Relaxed crystal structures

CrZn2 (P6/mmm), relaxed in PBE:
{"group": "P6/mmm", "cell": {"a": 4.29, "c": 2.707}, "sites": [["Cr", "1a", 0, 0, 0], ["Zn", "2d", "1/3", "2/3", 0.5]]}

VZn2 (P6/mmm), relaxed in PBE:
{"group": "P6/mmm", "cell": {"a": 4.268, "c": 2.76}, "sites": [["V", "1a", 0, 0, 0], ["Zn", "2d", "1/3", "2/3", 0.5]]}

CrGa2 (P6/mmm), relaxed in PBE:
{"group": "P6/mmm", "cell": {"a": 4.394, "c": 2.77}, "sites": [["Cr", "1a", 0, 0, 0], ["Ga", "2d", "1/3", "2/3", 0.5]]}

Mn2Au (P6/mmm), relaxed in PBE:
{"group": "P6/mmm", "cell": {"a": 4.31, "c": 2.745}, "sites": [["Au", "1a", 0, 0, 0], ["Mn", "2d", "1/3", "2/3", 0.5]]}

Mn2Zn (P6/mmm), relaxed in PBE:
{"group": "P6/mmm", "cell": {"a": 4.186, "c": 2.557}, "sites": [["Zn", "1a", 0, 0, 0], ["Mn", "2d", "1/3", "2/3", 0.5]]}

Mn2Ga (P6/mmm), relaxed in PBE:
{"group": "P6/mmm", "cell": {"a": 4.167, "c": 2.615}, "sites": [["Ga", "1a", 0, 0, 0], ["Mn", "2d", "1/3", "2/3", 0.5]]}

Mn2Al (P6/mmm), relaxed in PBE:
{"group": "P6/mmm", "cell": {"a": 4.151, "c": 2.608}, "sites": [["Al", "1a", 0, 0, 0], ["Mn", "2d", "1/3", "2/3", 0.5]]}
